Relaxed surfaces of HgZn6O7 (P63)

Miller indices refer to the conventional cell with roughly a = 8.7 Å, c = 5.3 Å. A slab's termination, or an adsorbate's site, needn't be the most stable one. Unless it was free, the lattice is the bulk crystal's, which may come from another functional.

A (11-20) slab (6 Hg, 42 O and 36 Zn atoms), relaxed in r2SCAN+rVV10:
84
Lattice="5.2862 0 0 0 15.0548 0 0 0 27.1778" pbc="T T F"
O 2.281 10.025 6.932
Hg 0.362 9.367 7.156
O 1.966 13.239 7.836
O 4.467 7.884 7.902
Zn 2.761 8.587 8.105
Zn 2.697 11.52 8.134
Zn 0.142 13.09 8.129
O 1.967 1.444 8.302
O 4.623 11.402 8.34
Zn 0.144 1.326 8.59
Zn 2.629 14.77 8.768
O 4.607 14.675 8.912
O 1.947 4.694 9.082
O 4.569 2.904 9.232
Zn 2.609 2.913 9.327
Zn 0.11 4.612 9.301
Zn 5.265 7.73 9.7
O 1.945 7.822 9.669
O 1.96 10.802 9.926
Zn 5.279 10.917 10.12
Zn 2.624 6.045 10.231
O 4.596 6.013 10.347
O 1.923 14.533 10.67
O 4.607 9.208 10.837
Zn 5.267 14.285 10.779
Zn 2.632 9.256 10.899
Hg 2.599 12.495 11.246
O 2.274 2.555 11.334
O 4.902 12.445 11.331
Hg 0.013 2.516 11.457
Zn 2.603 0.726 11.984
O 4.56 0.499 12.068
O 1.966 5.804 12.119
Zn 5.285 5.814 12.203
Zn 2.616 4.009 12.597
O 1.958 8.999 12.705
Zn 5.267 8.967 12.694
O 4.569 4.112 12.835
Zn 5.265 12.178 13.246
Zn 2.63 7.238 13.293
O 4.601 7.231 13.365
O 1.935 12.152 13.415
O 1.958 0.296 13.813
O 4.578 10.43 13.763
Zn 5.273 0.289 13.885
Zn 2.622 10.405 13.932
O 1.926 3.415 14.342
Zn 2.624 13.615 14.484
O 4.601 13.584 14.472
Zn 5.259 3.518 14.581
Zn 2.642 1.714 14.975
O 4.609 1.723 15.058
O 1.917 7.028 15.109
Zn 5.247 6.801 15.194
Hg 2.656 5.012 15.721
O 4.917 4.973 15.844
O 2.259 10.137 15.847
Hg 5.242 10.087 15.932
Zn 5.275 13.326 16.279
O 1.964 13.374 16.341
Zn 2.624 8.297 16.399
O 4.566 8.049 16.508
O 1.952 1.515 16.831
Zn 5.267 1.482 16.947
Zn 2.635 11.665 17.058
O 4.603 11.78 17.252
O 4.588 14.76 17.509
Zn 2.622 14.852 17.478
Zn 2.753 2.915 17.877
O 1.926 4.623 17.946
Zn 5.253 4.614 17.851
O 4.59 2.833 18.096
O 1.964 7.907 18.266
Zn 5.272 7.813 18.41
Zn 2.787 6.202 18.588
O 1.98 11.18 18.838
O 4.61 6.083 18.876
Zn 2.785 9.492 19.049
Zn 0.054 11.062 19.044
Zn 0.118 13.995 19.073
O 4.609 9.344 19.342
O 1.823 14.698 19.275
Hg 3.005 13.215 20.021
O 4.924 12.557 20.246

A (11-20) slab (6 Hg, 42 O and 36 Zn atoms), relaxed in r2SCAN+rVV10 with the first 28 atoms held:
84
Lattice="5.2862 0 0 0 15.0548 0 0 0 26.5017" pbc="T T F"
Hg 0.007 2.509 11.416
O 2.29 2.509 11.416
Hg 2.65 12.546 11.416
O 4.933 12.546 11.416
O 4.597 0.488 12.126
Zn 2.642 0.701 12.1
Zn 0.014 5.806 12.092
O 1.989 5.785 12.102
Zn 2.642 4.006 12.64
Zn 0.014 8.974 12.568
O 1.989 8.993 12.581
O 4.597 4.135 12.811
Zn 2.657 7.252 13.245
O 4.633 7.251 13.268
Zn 5.286 12.234 13.324
O 1.954 12.15 13.521
O 4.597 10.432 13.657
Zn 0.014 0.275 13.933
O 1.989 0.277 13.91
Zn 2.642 10.348 13.854
O 1.954 3.393 14.367
Zn 5.286 3.522 14.538
Zn 2.657 13.609 14.609
O 4.633 13.589 14.596
Zn 2.657 1.721 15.086
O 4.633 1.742 15.075
Zn 5.286 6.827 15.078
O 1.954 7.039 15.052
O 5.104 5.059 6.898
O 2.251 10.16 6.951
Hg 0.33 9.494 7.148
Hg 3.175 5.055 7.365
O 4.431 7.991 7.844
O 1.986 13.34 7.825
Zn 2.725 8.674 8.046
Zn 0.166 13.184 8.121
Zn 2.703 11.626 8.183
O 2.007 1.514 8.318
O 4.629 11.513 8.38
Zn 0.173 1.415 8.566
Zn 0.106 4.742 8.791
Zn 2.66 14.83 8.808
O 4.642 14.763 8.931
O 1.994 4.689 9.099
O 4.623 2.969 9.299
Zn 2.672 2.839 9.504
Zn 5.264 7.744 9.614
O 1.954 7.829 9.604
O 1.976 10.923 9.969
O 4.65 6 10.235
Zn 0.011 11.033 10.157
Zn 2.68 6.108 10.285
O 4.632 9.257 10.739
O 1.979 14.563 10.706
Zn 2.662 9.309 10.788
Zn 0.037 14.35 10.779
Hg 2.656 4.96 15.826
Hg 0.006 10.084 15.768
O 2.308 10.126 15.8
O 4.955 4.952 15.864
O 4.615 8.048 16.442
Zn 2.664 8.277 16.37
Zn 0.034 13.467 16.529
O 2.032 13.461 16.54
Zn 0.037 1.532 16.789
O 1.973 1.517 16.821
Zn 2.658 11.672 17.079
O 4.628 11.761 17.194
O 4.665 14.903 17.732
Zn 2.675 14.909 17.76
Zn 0.036 4.441 17.864
O 2.011 4.36 18.029
O 2.001 7.746 18.211
O 4.68 2.615 18.347
Zn 0.009 7.671 18.319
Zn 2.698 2.545 18.411
Zn 2.802 6.023 18.553
Zn 0.135 10.766 18.645
O 4.641 5.95 18.815
O 1.98 10.999 18.764
Zn 2.801 9.345 19.019
Zn 0.276 0.967 19.133
O 4.633 9.207 19.306
O 2.109 0.894 19.389

A (12-30) slab (8 Hg, 56 O and 48 Zn atoms), relaxed in r2SCAN+rVV10:
112
Lattice="5.2862 0 0 0 22.9966 0 0 0 23.8854" pbc="T T F"
O 1.927 0.349 7.076
O 2.378 3.337 7.127
O 1.945 19.399 7.062
O 1.978 9.849 7.212
O 1.982 13.151 7.315
O 2.013 16.333 7.298
Hg 2.46 21.372 7.296
Hg 0.294 3.343 7.366
O 1.972 6.616 7.388
Zn 0.152 0.037 7.627
Zn 0.168 9.842 7.558
Zn 0.157 13.156 7.569
Zn 0.202 16.357 7.61
Zn 0.152 19.612 7.624
Zn 0.171 6.658 7.758
Zn 2.632 11.479 7.946
O 4.583 11.498 7.876
Zn 2.657 4.987 8.094
Zn 2.631 8.279 8.073
Zn 2.654 14.735 8.118
Zn 2.674 17.943 8.072
O 4.758 21.324 8.057
Zn 2.671 1.739 8.187
O 4.628 14.76 8.246
O 4.631 17.974 8.162
O 4.598 1.571 8.337
O 4.593 8.284 8.281
O 4.582 5.083 8.353
O 1.916 4.683 9.952
O 1.905 8.397 9.968
O 2.276 11.514 9.974
O 1.961 18.084 9.96
O 1.897 21.387 10.013
Zn 5.247 21.403 10.029
O 1.956 1.621 10.052
Hg 0.026 11.493 10.133
O 1.969 14.817 10.059
Zn 0.005 18.05 10.096
Zn 5.279 1.635 10.209
Zn 5.261 4.835 10.213
Zn 5.258 8.19 10.197
Zn 0.011 14.848 10.156
O 4.554 19.718 10.718
Zn 2.586 19.768 10.778
Zn 2.619 13.19 10.918
Zn 2.619 16.481 10.873
Zn 2.593 22.945 10.889
Zn 2.612 3.208 11.019
Hg 2.597 6.534 10.991
Zn 2.596 9.881 11.006
O 4.591 16.47 11
O 4.577 22.976 11.007
O 4.587 3.232 11.091
O 4.882 6.524 11.129
O 4.568 13.345 11.136
O 4.544 9.693 11.183
O 1.924 12.937 12.749
O 1.901 16.589 12.702
O 1.944 0.053 12.794
O 2.239 19.758 12.756
Zn 5.255 0.078 12.866
O 1.934 3.306 12.879
O 1.948 9.812 12.885
Zn 5.239 16.401 12.879
Hg 5.24 19.747 12.894
Zn 5.236 3.337 12.997
Zn 5.262 9.8 13.012
Zn 5.262 13.092 12.967
Zn 5.229 6.513 13.107
O 1.911 6.564 13.167
Zn 2.636 1.65 13.677
Zn 2.654 11.434 13.73
Zn 2.615 18.092 13.689
Zn 2.618 21.446 13.672
O 4.599 1.665 13.833
Zn 2.648 8.232 13.79
O 4.612 11.465 13.826
Hg 2.669 14.789 13.752
Zn 2.604 4.879 13.857
O 4.541 4.895 13.872
O 4.604 8.197 13.925
O 4.919 14.767 13.912
O 4.548 17.885 13.917
O 4.56 21.599 13.933
O 1.955 1.714 15.548
O 1.939 21.199 15.532
O 1.985 11.522 15.64
O 1.949 17.998 15.605
Zn 0.028 1.546 15.699
O 1.988 8.308 15.724
O 2.115 4.958 15.829
Zn 0.031 8.339 15.814
Zn 0.011 11.547 15.767
Zn 5.275 18.003 15.813
Zn 0.014 21.295 15.792
Zn 5.275 14.803 15.94
O 1.94 14.784 16.009
Zn 2.814 19.624 16.127
Zn 2.795 3.248 16.258
Zn 2.795 6.67 16.262
Zn 2.845 9.925 16.275
Zn 2.801 13.126 16.317
Zn 2.812 16.44 16.327
O 4.615 19.666 16.497
Hg 2.937 22.939 16.52
Hg 5.103 4.91 16.589
O 4.656 9.949 16.587
O 4.625 13.13 16.571
O 4.621 16.433 16.674
O 4.57 2.936 16.809
O 4.588 6.883 16.824
O 5.021 22.944 16.759

A (21-30) slab (8 Hg, 56 O and 48 Zn atoms), relaxed in r2SCAN+rVV10:
112
Lattice="5.2862 0 0 0 22.9966 0 0 0 25.5554" pbc="T T F"
O 1.923 17.812 7.119
O 4.574 15.868 7.422
Zn 0.109 17.552 7.382
O 2.278 3.317 7.487
Hg 0.368 2.612 7.582
O 1.932 11.626 7.624
Zn 2.766 16.23 7.603
O 4.464 1.029 8.063
Zn 0.125 11.553 8.123
O 4.601 9.882 8.22
Zn 2.765 1.698 8.387
Zn 2.771 10.138 8.406
O 4.547 18.983 8.362
Zn 2.592 19.02 8.472
O 1.915 20.787 8.592
Zn 0.077 20.638 8.779
Zn 2.702 4.569 8.942
O 1.968 6.319 8.904
Hg 2.596 13.153 9.027
Zn 5.244 14.964 8.989
O 1.913 15.259 9.046
O 4.626 4.388 9.123
Zn 0.148 6.089 9.193
O 4.895 13.057 9.237
Zn 5.258 0.59 9.818
O 1.935 0.691 9.802
Zn 0.005 9.25 9.926
O 1.972 9.365 9.985
Zn 2.609 21.844 10.011
O 4.575 21.778 10.105
Zn 2.652 7.521 10.219
O 4.62 7.447 10.309
O 2.259 18.138 10.322
Hg 5.265 18.046 10.433
O 1.969 3.564 10.584
O 4.562 15.94 10.588
Zn 2.607 16.209 10.622
Zn 0.002 3.62 10.797
Zn 5.283 12.414 11.081
O 4.606 1.814 11.218
O 4.602 10.583 11.231
O 1.956 12.373 11.185
Zn 2.631 1.865 11.273
Zn 2.637 10.559 11.429
O 1.958 21.187 11.797
Zn 2.603 19.325 11.856
Zn 5.274 21.179 11.859
O 1.944 7.015 11.997
Zn 5.285 6.781 12.057
O 4.563 19.376 12.096
Hg 2.631 4.89 12.278
O 4.928 4.857 12.298
O 1.951 15.417 12.292
Zn 5.262 15.388 12.337
O 4.603 13.541 12.562
Zn 2.62 13.563 12.557
O 1.96 1.242 12.993
Zn 5.263 1.221 12.999
Zn 2.619 22.392 13.219
O 2.285 9.927 13.257
Hg 5.274 9.893 13.277
O 4.594 22.363 13.263
Zn 2.642 8.003 13.498
O 1.92 18.404 13.459
O 4.587 7.769 13.558
Zn 2.631 16.601 13.697
Zn 5.246 18.456 13.699
O 4.601 16.593 13.758
Zn 5.281 4.224 14.126
O 1.959 4.2 14.324
Zn 5.274 12.918 14.283
O 1.963 12.97 14.338
O 4.599 2.41 14.37
Zn 2.64 2.369 14.475
Zn 2.645 11.163 14.758
Zn 5.25 21.571 14.933
O 4.613 11.219 14.971
O 1.919 21.84 14.967
Hg 2.622 19.734 15.122
O 1.977 7.337 15.247
O 4.902 19.642 15.233
Zn 0.009 7.262 15.336
Zn 5.252 15.936 15.544
O 1.932 16.003 15.45
O 4.616 5.419 15.57
Zn 2.648 5.534 15.63
Zn 2.615 14.193 15.737
O 4.578 14.093 15.753
O 2.252 1.726 16.318
Zn 2.791 8.695 16.363
O 1.983 10.396 16.432
Hg 5.239 1.631 16.529
O 4.557 22.521 16.51
Zn 0.058 10.214 16.613
Zn 2.601 22.816 16.566
O 4.611 8.465 16.652
Zn 2.72 17.142 16.777
O 4.558 16.993 16.963
Zn 0.128 4.646 17.149
Zn 5.235 18.76 17.084
Zn 0.122 13.086 17.168
O 1.904 18.797 17.193
O 1.958 4.902 17.335
Zn 2.768 3.23 17.432
O 1.821 13.754 17.492
O 4.575 3.158 17.931
Hg 3.011 12.171 17.973
Zn 0.123 21.55 17.952
O 4.921 11.466 18.068
O 1.931 21.912 18.134
Zn 2.752 20.228 18.173
O 4.566 19.968 18.436

A (10-10) slab (4 Hg, 28 O and 24 Zn atoms), relaxed in r2SCAN+rVV10 with the first 23 atoms held:
56
Lattice="5.2862 0 0 0 8.6919 0 0 0 28.4493" pbc="T T F"
Zn 5.286 5.57 11.292
Zn 2.642 7.468 11.776
O 4.597 7.297 11.905
O 1.954 2.241 12.393
Zn 5.286 2.438 12.477
Hg 2.65 4.346 12.789
O 4.933 4.346 12.789
Zn 0.014 8.016 13.577
O 1.989 8.005 13.556
O 4.633 1.166 13.833
Zn 2.657 1.153 13.852
Zn 5.286 5.03 14.597
O 1.954 5.056 14.81
O 4.633 6.84 15.021
Zn 2.657 6.863 15.023
Zn 0.014 1.829 15.573
O 1.989 1.852 15.575
O 4.597 3.636 15.786
Zn 2.642 3.662 15.999
Zn 0.014 7.539 16.744
O 1.989 7.526 16.764
Zn 2.657 0.676 17.019
O 4.633 0.686 17.04
O 1.951 0.687 7.153
Zn 0.114 0.851 7.347
O 4.599 2.53 7.536
Zn 2.769 2.254 7.737
O 1.973 6.19 8.085
O 4.58 8.004 8.168
Zn 0.144 6.32 8.34
Zn 2.623 7.973 8.299
Zn 0.012 3.233 9.193
O 1.979 3.167 9.262
Zn 2.639 5.03 9.45
O 4.61 5.048 9.526
O 2.298 8.668 10.222
Hg 0.027 0.019 10.31
Zn 2.644 1.875 10.616
O 4.599 2.107 10.671
O 1.954 5.731 11.175
O 2.281 4.353 17.806
Hg 5.276 4.413 17.778
Zn 2.638 6.263 18.123
O 4.594 6.491 18.242
O 1.945 1.327 18.705
Zn 0.007 1.186 18.857
Zn 2.639 3.05 19.264
O 4.588 2.936 19.374
O 1.949 6.642 19.957
Zn 0.009 6.872 20.106
Hg 2.865 8.664 20.232
O 4.979 0.057 20.403
Zn 0.138 3.9 20.815
O 1.964 3.609 20.99
Zn 2.795 5.281 21.035
O 4.611 5.52 21.301

A (41-50) slab (14 Hg, 98 O and 84 Zn atoms), relaxed in r2SCAN+rVV10:
196
Lattice="5.2862 0 0 0 39.8312 0 0 0 24.43" pbc="T T F"
O 1.927 20.572 6.736
O 4.597 18.758 7.041
O 4.585 24.803 7.135
Zn 0.115 20.43 7.21
O 1.941 26.803 7.17
O 4.866 30.284 7.186
Hg 2.964 31.034 7.177
O 4.543 36.377 7.152
O 4.596 13.185 7.294
O 1.955 15.102 7.295
Zn 2.768 18.985 7.278
Hg 0.321 3.243 7.426
O 2.266 3.908 7.43
O 1.972 9.262 7.369
Zn 2.786 25.163 7.389
Zn 0.128 26.472 7.371
O 1.815 32.727 7.37
O 4.625 7.365 7.495
Zn 2.76 13.42 7.468
Zn 0.129 14.842 7.535
O 4.459 1.546 7.618
Zn 0.148 9.047 7.628
Zn 2.746 36.507 7.64
Zn 2.8 7.62 7.696
Zn 0.149 32.017 7.702
O 1.893 38.161 7.653
Zn 0.051 37.958 7.792
Zn 2.744 2.143 7.994
Hg 2.587 21.909 8.317
O 4.889 21.765 8.517
O 1.952 12.128 8.645
Zn 5.279 17.886 8.636
Zn 5.248 23.689 8.564
O 4.576 27.655 8.643
O 1.96 17.989 8.724
O 1.919 23.984 8.668
Zn 2.62 27.743 8.727
Zn 2.649 10.325 8.839
Zn 5.278 12.133 8.768
Zn 2.635 16.142 8.78
O 4.608 16.055 8.833
Hg 5.233 35.153 8.848
O 4.623 10.292 8.886
Zn 0.04 29.415 8.901
O 1.972 29.546 8.943
O 2.228 35.272 9.046
Zn 2.714 4.806 9.126
Zn 0.009 6.484 9.093
O 1.981 6.61 9.148
O 4.531 33.031 9.065
Zn 2.579 33.357 9.092
O 4.642 4.673 9.219
Zn 5.236 0.875 9.305
O 1.917 0.989 9.297
O 4.561 38.868 9.311
Zn 2.592 38.98 9.257
O 4.588 19.042 10.105
Zn 2.626 18.978 10.32
Zn 5.279 20.873 10.251
O 4.561 24.38 10.299
O 1.951 20.807 10.351
Zn 2.614 24.671 10.38
O 2.272 26.625 10.393
Hg 2.64 13.22 10.527
O 4.925 13.182 10.452
Zn 5.279 15.117 10.454
O 1.941 15.367 10.461
Hg 5.281 26.492 10.471
O 4.626 30.34 10.546
Zn 2.642 30.395 10.538
O 1.972 3.695 10.591
Zn 0.004 9.449 10.567
O 1.981 9.529 10.576
O 1.959 32.267 10.616
O 4.629 7.584 10.675
Zn 2.654 7.67 10.686
Zn 5.272 32.2 10.71
Zn 0.008 3.723 10.766
Zn 2.634 36.164 10.769
Zn 2.636 1.904 10.937
O 4.606 1.86 10.883
O 4.593 36.134 10.882
O 1.957 38.014 10.894
Zn 5.264 37.963 10.936
O 4.6 21.74 11.894
Zn 2.618 21.778 11.889
Zn 5.264 23.596 11.947
O 1.954 23.653 11.922
O 4.573 10.523 12.029
O 2.283 18.04 12.01
Hg 5.282 17.993 11.956
O 4.577 15.86 12.107
Zn 2.622 16.1 12.141
Zn 2.619 27.571 12.089
O 1.969 29.439 12.149
O 1.936 34.97 12.147
Zn 2.616 10.411 12.22
Zn 5.259 12.35 12.21
Zn 5.278 29.437 12.173
Zn 5.265 6.66 12.289
O 1.934 6.9 12.323
O 4.579 27.622 12.283
Zn 2.635 33.155 12.258
O 4.613 33.153 12.281
Zn 5.262 35.02 12.341
O 4.926 4.721 12.42
O 1.93 12.237 12.401
O 1.957 1.02 12.536
Zn 5.261 0.983 12.542
Hg 2.639 4.767 12.474
O 4.597 38.939 12.508
Zn 2.621 38.996 12.483
O 1.963 20.9 13.547
Zn 5.279 20.856 13.493
Zn 2.621 24.629 13.494
O 4.6 24.578 13.536
O 1.95 26.458 13.548
Zn 0.011 15.09 13.744
Zn 2.651 19.038 13.664
Zn 5.277 26.428 13.661
Zn 2.629 30.392 13.72
O 1.986 15.177 13.755
O 4.615 19.066 13.839
O 4.602 30.325 13.814
Hg 5.283 9.541 13.903
O 4.625 13.232 13.854
Zn 2.647 13.311 13.863
Zn 5.285 32.197 13.892
O 1.983 32.252 13.884
O 4.584 7.394 13.969
Zn 2.636 7.644 13.976
O 2.281 9.579 13.978
O 4.915 35.967 14.037
Hg 2.638 36.1 13.959
O 4.594 1.954 14.079
Zn 5.269 3.783 14.11
Zn 5.257 37.92 14.05
O 1.918 38.212 14.131
Zn 2.636 1.887 14.179
O 1.945 3.719 14.325
O 4.56 21.772 15.133
Zn 2.593 21.886 15.125
O 1.918 23.724 15.119
O 1.999 18.088 15.211
Zn 5.235 23.612 15.173
O 4.624 16.151 15.282
Zn 2.652 16.277 15.337
Zn 0.071 17.955 15.304
Zn 5.222 29.235 15.338
O 4.871 27.32 15.384
O 1.888 29.561 15.365
O 1.98 12.469 15.544
O 4.615 33.046 15.487
Zn 2.683 33.177 15.529
Zn 5.278 6.619 15.65
O 1.965 6.706 15.597
Zn 0.006 12.436 15.591
Hg 2.59 27.439 15.582
O 4.604 4.772 15.706
Zn 2.635 10.627 15.662
Zn 5.263 34.849 15.703
Zn 2.636 4.875 15.794
O 4.595 10.632 15.785
O 1.932 34.937 15.787
O 4.563 38.608 15.762
O 2.246 0.996 15.913
Zn 2.605 38.903 15.866
Hg 5.23 0.852 16.113
Zn 0.101 20.618 16.436
Zn 2.694 24.634 16.638
Zn 0.157 15.141 16.734
Zn 2.792 30.575 16.729
Zn 2.791 13.714 16.802
O 1.816 21.215 16.812
O 4.536 24.431 16.777
Zn 0.103 26.085 16.79
Zn 2.772 7.918 16.895
O 1.982 15.395 16.935
Zn 0.117 9.341 16.962
O 4.909 18.853 17
Hg 2.964 19.518 17.004
Zn 0.143 37.429 17.041
O 4.598 7.658 17.135
O 1.953 9.575 17.136
O 4.615 13.499 17.061
O 4.458 29.865 17.06
Zn 2.771 36.12 17.059
Zn 2.758 2.331 17.22
Zn 0.125 3.776 17.152
O 2.223 32.308 17.244
O 1.9 26.215 17.278
Hg 0.321 31.558 17.253
O 4.584 35.789 17.26
O 1.942 37.789 17.295
O 1.954 4.003 17.389
O 4.57 2.189 17.694

A (10-10) slab (4 Hg, 28 O and 24 Zn atoms), relaxed in r2SCAN+rVV10:
56
Lattice="5.2862 0 0 0 8.6919 0 0 0 28.6448" pbc="T T F"
O 1.957 1.803 7.082
O 4.564 3.647 7.154
Zn 0.137 1.994 7.346
Zn 2.767 3.391 7.624
Zn 2.622 0.585 8.434
O 1.946 7.493 8.367
O 4.59 0.733 8.577
Zn 0.14 7.717 8.686
Hg 5.273 4.469 9.052
O 2.262 4.351 9.22
Zn 2.616 6.235 9.635
O 4.562 6.443 9.796
O 1.947 1.424 10.157
Zn 5.282 1.351 10.391
O 4.599 3.093 10.846
Zn 2.64 3.159 10.759
O 1.939 6.566 11.464
Zn 5.279 6.79 11.601
Hg 2.626 0 11.737
O 4.923 0.03 11.803
O 1.983 3.669 12.542
Zn 0.007 3.707 12.556
Zn 2.647 5.493 12.928
O 4.62 5.526 12.929
Zn 0.006 0.684 13.632
O 1.965 0.688 13.804
Zn 2.657 2.503 13.98
O 4.632 2.505 13.99
Zn 0.014 6.189 14.665
O 1.989 6.187 14.655
O 4.608 8.004 14.841
Zn 2.649 8.008 15.013
Zn 0.004 3.198 15.717
O 1.977 3.166 15.715
Zn 2.65 4.985 16.089
O 4.626 5.023 16.103
O 2.28 8.662 16.841
Hg 5.269 0 16.907
Zn 2.636 1.902 17.044
O 4.582 2.126 17.181
O 1.956 5.599 17.799
Zn 5.283 5.532 17.886
Zn 2.638 7.341 18.254
O 4.59 7.268 18.488
O 1.919 2.249 18.848
Zn 5.26 2.457 19.01
O 4.905 4.341 19.425
Hg 2.629 4.223 19.593
Zn 2.783 0.975 19.959
O 1.947 7.959 20.068
Zn 5.265 8.107 20.211
O 4.589 1.199 20.278
Zn 0.124 5.301 21.021
Zn 2.78 6.698 21.299
O 1.921 5.045 21.491
O 4.6 6.889 21.563

A (10-10) slab (4 Hg, 28 O and 24 Zn atoms), relaxed in r2SCAN+rVV10 with the first 24 atoms held:
56
Lattice="5.2862 0 0 0 8.6919 0 0 0 28.7065" pbc="T T F"
Zn 0.014 6.175 11.48
O 1.989 6.198 11.481
O 4.597 7.982 11.693
Zn 2.642 8.008 11.905
Zn 0.014 3.193 12.651
O 1.989 3.18 12.67
Zn 2.657 5.022 12.926
O 4.633 5.032 12.947
Hg 0.007 0 13.714
O 2.29 0 13.714
Zn 2.642 1.908 14.025
O 4.597 2.105 14.109
O 1.954 5.741 14.597
Zn 5.286 5.57 14.726
Zn 2.642 7.468 15.21
O 4.597 7.297 15.339
O 1.954 2.241 15.827
Zn 5.286 2.438 15.911
Hg 2.65 4.346 16.223
O 4.933 4.346 16.223
Zn 0.014 8.016 17.011
O 1.989 8.005 16.99
Zn 2.657 1.153 17.286
O 4.633 1.166 17.266
O 2.016 1.527 7.051
Zn 0.2 1.512 7.563
O 4.657 3.157 7.776
Zn 2.824 2.946 7.981
Hg 2.563 8.445 8.066
O 1.955 6.462 8.285
O 4.88 0.003 8.598
Zn 0.151 6.88 8.683
Zn 0.042 3.706 9.507
O 2.007 3.658 9.558
Zn 2.673 5.496 9.786
O 4.632 5.531 9.75
Zn 0.032 0.661 10.489
O 1.975 0.617 10.587
O 4.64 2.478 10.915
Zn 2.65 2.38 10.968
Zn 0.003 4.976 18.068
O 1.973 4.977 18.288
Zn 2.67 6.787 18.352
O 4.633 6.806 18.437
O 1.968 1.771 19.032
Zn 5.274 1.853 19.068
O 4.647 3.662 19.332
Zn 2.723 3.536 19.442
Zn 2.774 0.449 20.168
O 1.942 7.406 20.176
Zn 5.253 7.556 20.216
O 4.601 0.637 20.396
Zn 2.756 5.923 21.117
O 2.278 4.074 21.273
Hg 0.333 4.722 21.384
O 4.471 6.398 21.612

A (11-20) slab (10 Hg, 70 O and 60 Zn atoms), relaxed in r2SCAN+rVV10 with the first 56 atoms held:
140
Lattice="5.2862 0 0 0 15.0548 0 0 0 35.8697" pbc="T T F"
O 4.597 10.432 13.657
Zn 0.014 0.275 13.933
O 1.989 0.277 13.91
Zn 2.642 10.348 13.854
O 1.954 3.393 14.367
Zn 5.286 3.522 14.538
Zn 2.657 13.609 14.609
O 4.633 13.589 14.596
Zn 2.657 1.721 15.086
O 4.633 1.742 15.075
Zn 5.286 6.827 15.078
O 1.954 7.039 15.052
Hg 2.65 5.018 15.762
O 4.933 5.018 15.762
Hg 0.007 10.037 15.762
O 2.29 10.037 15.762
Zn 2.642 8.228 16.446
Zn 0.014 13.334 16.438
O 1.989 13.313 16.448
O 4.597 8.016 16.472
Zn 0.014 1.446 16.914
O 1.989 1.466 16.927
Zn 2.642 11.533 16.986
O 4.597 11.662 17.157
Zn 2.657 14.78 17.591
O 4.633 14.778 17.614
Zn 5.286 4.706 17.67
O 1.954 4.623 17.867
O 4.597 2.905 18.003
Zn 2.642 2.821 18.2
Zn 0.014 7.802 18.279
O 1.989 7.804 18.256
O 1.954 10.92 18.713
O 4.633 6.062 18.942
Zn 5.286 11.049 18.884
Zn 2.657 6.081 18.955
Zn 2.657 9.249 19.432
O 4.633 9.27 19.421
Zn 5.286 14.354 19.424
O 1.954 14.567 19.398
Hg 0.007 2.509 20.108
O 2.29 2.509 20.108
Hg 2.65 12.546 20.108
O 4.933 12.546 20.108
O 4.597 0.488 20.818
Zn 2.642 0.701 20.792
Zn 0.014 5.806 20.784
O 1.989 5.785 20.794
Zn 2.642 4.006 21.332
Zn 0.014 8.974 21.26
O 1.989 8.993 21.273
O 4.597 4.135 21.503
Zn 2.657 7.252 21.937
O 4.633 7.251 21.96
Zn 5.286 12.234 22.016
O 1.954 12.15 22.213
O 2.312 10.055 6.929
Hg 0.39 9.398 7.133
O 4.502 7.877 7.819
O 1.993 13.255 7.852
Zn 2.795 8.567 8.036
Zn 0.17 13.103 8.139
Zn 2.723 11.536 8.151
O 1.987 1.426 8.327
O 4.651 11.416 8.34
Zn 0.164 1.314 8.602
Zn 2.65 14.762 8.827
O 4.628 14.669 8.951
O 1.965 4.663 9.074
O 4.582 2.884 9.249
Zn 0.127 4.588 9.282
Zn 2.624 2.887 9.365
Zn 0.005 7.718 9.623
O 1.971 7.808 9.6
O 1.983 10.84 9.937
Zn 0.016 10.948 10.126
Zn 2.643 6.033 10.197
O 4.615 6.014 10.294
O 4.628 9.203 10.748
O 1.951 14.527 10.728
Zn 2.658 9.247 10.818
Zn 0.008 14.282 10.811
Hg 2.623 12.483 11.325
O 2.294 2.521 11.369
O 4.929 12.447 11.375
Hg 0.033 2.477 11.463
O 4.581 0.476 12.124
Zn 2.619 0.704 12.072
Zn 0.021 5.801 12.143
O 1.988 5.779 12.084
Zn 2.631 3.991 12.619
Zn 0.008 8.967 12.59
O 1.977 8.975 12.619
O 4.59 4.114 12.804
Zn 2.651 7.224 13.242
O 4.622 7.244 13.28
Zn 0.006 12.23 13.308
O 1.964 12.154 13.494
O 4.607 10.428 22.376
Zn 0.008 0.304 22.627
O 1.979 0.284 22.59
Zn 2.649 10.352 22.562
O 1.947 3.413 23.065
Zn 5.274 3.536 23.251
Zn 2.651 13.615 23.28
O 4.62 13.607 23.251
Zn 2.664 1.726 23.726
O 1.938 7.052 23.746
O 4.631 1.749 23.786
Zn 5.262 6.823 23.797
Hg 2.676 5.051 24.407
O 4.937 5.006 24.5
O 2.286 10.135 24.495
Hg 5.266 10.099 24.545
O 4.594 8.055 25.142
Zn 2.651 8.3 25.059
Zn 0.015 13.335 25.052
O 1.985 13.38 25.122
O 1.972 1.513 25.576
Zn 0 1.495 25.673
Zn 2.659 11.634 25.744
O 4.626 11.742 25.933
Zn 2.648 14.864 26.247
O 4.614 14.774 26.27
Zn 5.267 4.64 26.504
Zn 2.77 2.939 26.588
O 1.939 4.643 26.62
O 4.608 2.865 26.796
O 1.985 7.913 26.919
Zn 0.007 7.82 27.043
Zn 2.808 6.214 27.267
O 4.63 6.101 27.543
O 2.008 11.166 27.53
Zn 2.813 9.479 27.731
Zn 0.08 11.047 27.719
Zn 0.152 14.015 27.834
O 4.636 9.327 28.017
O 1.859 14.706 28.051
Hg 3.033 13.184 28.736
O 4.955 12.527 28.941
